Relaxed crystal structures

Zn2Ti3O8 (R-3m), relaxed in HSE06:
{"group": "R-3m", "cell": {"a": 5.899, "c": 27.931}, "sites": [["Zn", "3b", 0, 0, 0.5], ["Zn", "3a", 0, 0, 0], ["Zn", "6c", 0, 0, 0.3588], ["Ti", "18h", 0.8317, 0.1683, 0.0907], ["O", "18h", 0.153, 0.847, 0.0484], ["O", "18h", 0.5069, 0.4931, 0.1222], ["O", "6c", 0, 0, 0.284], ["O", "6c", 0, 0, 0.1219]]}

Zn6Ti13O32 (P2/m), relaxed in HSE06:
{"group": "P2/m", "cell": {"a": 10.254, "b": 5.897, "c": 9.815, "beta": 109.94}, "sites": [["Zn", "1f", 0, 0.5, 0.5], ["Zn", "1g", 0.5, 0, 0.5], ["Zn", "2n", 0.8581, 0.5, 0.0769], ["Zn", "2m", 0.3584, 0, 0.0712], ["Ti", "1a", 0, 0, 0], ["Ti", "4o", 0.6699, 0.2518, 0.2635], ["Ti", "4o", 0.1834, 0.2547, 0.2792], ["Ti", "2m", 0.921, 0, 0.2793], ["Ti", "2n", 0.4234, 0.5, 0.2478], ["O", "4o", 0.9699, 0.2219, 0.1311], ["O", "2m", 0.1929, 0, 0.1332], ["O", "4o", 0.4709, 0.2645, 0.1478], ["O", "2n", 0.7083, 0.5, 0.1517], ["O", "4o", 0.8712, 0.2386, 0.3667], ["O", "2n", 0.1252, 0.5, 0.3642], ["O", "4o", 0.3655, 0.2564, 0.3653], ["O", "2m", 0.6331, 0, 0.3655], ["O", "2m", 0.7177, 0, 0.1454], ["O", "2n", 0.2156, 0.5, 0.1465], ["O", "2m", 0.1213, 0, 0.3628], ["O", "2n", 0.6181, 0.5, 0.362]]}

Zn10Ti19O48 (C2), relaxed in HSE06:
{"group": "C2", "cell": {"a": 28.277, "b": 5.941, "c": 10.231, "beta": 97.15}, "sites": [["Zn", "4c", 0.2514, 0.4974, 0.7413], ["Zn", "4c", 0.1095, 0.4984, 0.7085], ["Zn", "4c", 0.1118, 0.0011, 0.2071], ["Zn", "4c", 0.0631, 0.5, 0.0116], ["Zn", "4c", 0.0625, 0.0024, 0.5195], ["Ti", "2b", 0, 0.5014, 0.5], ["Ti", "4c", 0.0048, 0.2499, 0.2477], ["Ti", "4c", 0.0049, 0.7515, 0.2478], ["Ti", "4c", 0.0837, -0.0006, 0.8665], ["Ti", "4c", 0.1753, 0.2319, 0.4672], ["Ti", "4c", 0.1682, 0.7262, 0.4838], ["Ti", "4c", 0.1772, 0.2533, 0.9839], ["Ti", "4c", 0.1771, 0.7411, 0.9785], ["Ti", "4c", 0.1771, 0.0051, 0.7226], ["Ti", "4c", 0.1684, 0.507, 0.2323], ["O", "4c", 0.1294, 0.2165, 0.8005], ["O", "4c", 0.1294, 0.7799, 0.8029], ["O", "4c", 0.1285, 0.0011, 0.0257], ["O", "4c", 0.1345, 0.2687, 0.2991], ["O", "4c", 0.134, 0.7325, 0.3004], ["O", "4c", 0.1332, 0.5034, 0.5388], ["O", "4c", 0.2059, 0.2388, 0.6512], ["O", "4c", 0.2054, 0.7621, 0.6529], ["O", "4c", 0.205, 0.4977, 0.9068], ["O", "4c", 0.2061, 0.2557, 0.147], ["O", "4c", 0.2053, 0.7425, 0.1457], ["O", "4c", 0.2066, 0.0009, 0.411], ["O", "4c", 0.1333, -0.0011, 0.5446], ["O", "4c", 0.134, 0.4992, 0.0441], ["O", "4c", 0.2051, -0.0005, 0.9048], ["O", "4c", 0.2042, 0.4985, 0.4032], ["O", "4c", 0.0444, 0.2384, 0.9047], ["O", "4c", 0.0442, 0.7623, 0.9052], ["O", "4c", 0.0397, 0.0001, 0.697], ["O", "4c", 0.0348, 0.2643, 0.4226], ["O", "4c", 0.035, 0.7379, 0.4228], ["O", "4c", 0.0341, 0.5004, 0.176], ["O", "4c", 0.0407, 0.0007, 0.2021], ["O", "4c", 0.0362, 0.5007, 0.6763]]}

Zn2Ti3O8 (P3m1), relaxed in HSE06:
{"group": "P3m1", "cell": {"a": 5.978, "c": 5.328}, "sites": [["Zn", "1a", 0, 0, 0.3959], ["Zn", "1b", "1/3", "2/3", 0.6], ["Ti", "3d", 0.5092, 0.4908, 0.1386], ["O", "3d", 0.1837, 0.8163, 0.3644], ["O", "3d", 0.8218, 0.1782, 0.9773], ["O", "1c", "2/3", "1/3", 0.341], ["O", "1b", "1/3", "2/3", 0.9554]]}

Zn2Ti5O12 (P63mc), relaxed in HSE06:
{"group": "P6_3mc", "cell": {"a": 5.894, "c": 27.729}, "sites": [["Zn", "2b", "1/3", "2/3", 0], ["Zn", "2b", "1/3", "2/3", 0.1436], ["Zn", "2a", 0, 0, 0.32], ["Zn", "2b", "2/3", "1/3", 0.3813], ["Ti", "6c", 0.8283, 0.1717, 0.0849], ["Ti", "2a", 0, 0, 0.1817], ["Ti", "6c", 0.4982, 0.5018, 0.2557], ["Ti", "6c", 0.169, 0.831, 0.4299], ["O", "6c", 0.501, 0.499, 0.0556], ["O", "2a", 0, 0, 0.0555], ["O", "6c", 0.145, 0.855, 0.1326], ["O", "2b", "2/3", "1/3", 0.1226], ["O", "6c", 0.835, 0.165, 0.2173], ["O", "2b", "1/3", "2/3", 0.2171], ["O", "6c", 0.1781, 0.8219, 0.2897], ["O", "2b", "2/3", "1/3", 0.2891], ["O", "6c", 0.4852, 0.5148, 0.3909], ["O", "2a", 0, 0, 0.3891], ["O", "6c", 0.841, 0.159, 0.4636], ["O", "2b", "1/3", "2/3", 0.4645]]}

Zn10Ti19O48 (P2/m), relaxed in HSE06:
{"group": "P2/m", "cell": {"a": 10.187, "b": 5.992, "c": 14.472, "beta": 90.28}, "sites": [["Zn", "2n", 0.8427, 0.5, 0.0386], ["Zn", "2n", 0.8273, 0.5, 0.2919], ["Zn", "2m", 0.3268, 0, 0.2817], ["Zn", "2n", 0.515, 0.5, 0.375], ["Zn", "2m", 0.007, 0, 0.3816], ["Ti", "1a", 0, 0, 0], ["Ti", "1e", 0.5, 0.5, 0], ["Ti", "4o", 0.5924, 0.2368, 0.1622], ["Ti", "4o", 0.0726, 0.2453, 0.1706], ["Ti", "2n", 0.3299, 0.5, 0.1727], ["Ti", "2m", 0.6719, 0, 0.3368], ["Ti", "4o", 0.2585, 0.251, 0.49], ["Ti", "1f", 0, 0.5, 0.5], ["O", "4o", 0.9369, 0.2385, 0.0814], ["O", "2m", 0.1372, 0, 0.092], ["O", "4o", 0.4354, 0.291, 0.089], ["O", "2n", 0.6583, 0.5, 0.0875], ["O", "2m", 0.6484, 0, 0.0977], ["O", "2n", 0.167, 0.5, 0.0975], ["O", "4o", 0.7265, 0.2383, 0.2528], ["O", "2m", 0.5157, 0, 0.2459], ["O", "4o", 0.2483, 0.265, 0.2319], ["O", "2n", -0.0021, 0.5, 0.2325], ["O", "2m", 0.0235, 0, 0.2478], ["O", "2n", 0.4975, 0.5, 0.2401], ["O", "4o", 0.6079, 0.2321, 0.4165], ["O", "2m", 0.8179, 0, 0.421], ["O", "4o", 0.09, 0.2662, 0.433], ["O", "2n", 0.3373, 0.5, 0.433], ["O", "2m", 0.3092, 0, 0.4193], ["O", "2n", 0.8333, 0.5, 0.4302]]}
